Relaxed surfaces of SbONaSr2 (P4/mmm)

Miller indices refer to the conventional cell with roughly a = 5.0 Å, c = 5.0 Å. A slab's termination, or an adsorbate's site, needn't be the most stable one. Unless it was free, the lattice is the bulk crystal's, which may come from another functional.

A (101) slab (8 Na, 8 O, 8 Sb and 16 Sr atoms), relaxed in r2SCAN+rVV10:
40
Lattice="6.9395 0 0 0 10.1207 0 0 0 29.251" pbc="T T F"
Sr 5.383 0 8.091
Na 0.946 5.06 8.165
O 3.491 0 9.398
Sb 6.709 2.557 9.447
Sr 3.28 2.677 9.437
Sr 3.28 7.444 9.437
Sb 6.709 7.564 9.447
O 2.963 5.06 9.53
Na 5.016 5.06 10.913
Sr 1.448 0 10.982
Na 4.827 0 11.314
Sr 1.444 5.06 11.379
O 6.543 0 12.894
Sb 3.043 2.47 12.878
Sr 6.502 2.504 12.895
O 6.459 5.06 12.935
Sr 6.502 7.617 12.895
Sb 3.043 7.651 12.878
Na 1.355 0 14.449
Sr 4.565 5.06 14.523
Sr 4.743 0 14.728
Na 1.013 5.06 14.802
O 2.849 0 16.316
Sr 2.805 2.557 16.356
Sb 6.265 2.591 16.373
O 2.765 5.06 16.357
Sb 6.265 7.53 16.373
Sr 2.805 7.564 16.356
Sr 0.925 0 17.872
Na 4.481 5.06 17.937
Na 4.292 0 18.338
Sr 0.92 5.06 18.269
O 6.344 0 19.721
Sr 6.027 2.383 19.814
Sb 2.599 2.504 19.804
Sb 2.599 7.617 19.804
Sr 6.027 7.737 19.814
O 5.816 5.06 19.853
Na 1.422 0 21.086
Sr 3.925 5.06 21.16

A (101) slab (4 Na, 4 O, 4 Sb and 8 Sr atoms), relaxed in r2SCAN+rVV10 with the first 10 atoms held:
20
Lattice="5.0603 0 0 0 6.9395 0 0 0 27.5196" pbc="T T F"
O 0 3.249 11.163
Sr 2.53 3.249 11.163
Sb 2.53 6.719 11.163
Sr 0 1.404 12.894
Na 0 4.874 12.894
Sb 2.53 3.029 14.626
O 0 6.499 14.626
Sr 2.53 6.499 14.626
Na 0 1.184 16.357
Sr 0 4.654 16.357
Sr 2.53 0.122 7.391
Sb 2.53 3.535 7.769
O 0 0.002 7.854
Na 0 1.782 9.187
Sr 0 5.225 9.363
Sr 2.53 2.784 17.981
O 0 2.704 18.21
Sb 2.53 6.252 18.249
Sr 0 0.952 19.798
Na 0 4.385 19.873

A (112) slab (6 Na, 6 O, 6 Sb and 12 Sr atoms), relaxed in r2SCAN+rVV10:
30
Lattice="7.1564 0 0 0 8.5886 0 0 0 27.2704" pbc="T T F"
Sr 4.804 7.173 7.923
Sb 3.594 1.405 8.729
Na 0.382 1.053 8.813
O 3.74 5.547 8.959
Sr 1.885 4.229 9.574
Sr 5.347 4.061 9.855
Sb 7.115 6.898 10.539
O 0.087 2.622 10.611
Na 3.326 6.978 10.704
Sr 5.398 1.075 11.602
Sr 1.846 1.207 11.696
Na 0.105 3.935 12.628
Sb 3.558 3.942 12.704
O 3.573 8.231 12.682
Sr 5.336 6.703 13.585
Sr 1.758 6.781 13.686
Na 3.683 0.96 14.642
Sb 7.136 0.953 14.566
O 7.151 5.253 14.588
Sr 5.425 3.688 15.575
Sr 1.82 3.82 15.668
Na 6.904 6.506 16.566
O 3.666 2.273 16.659
Sb 3.537 6.586 16.731
Sr 1.769 0.834 17.416
Sr 5.463 0.667 17.697
O 0.162 7.937 18.311
Sb 0.016 3.49 18.541
Na 3.96 3.843 18.457
Sr 1.226 6.31 19.347
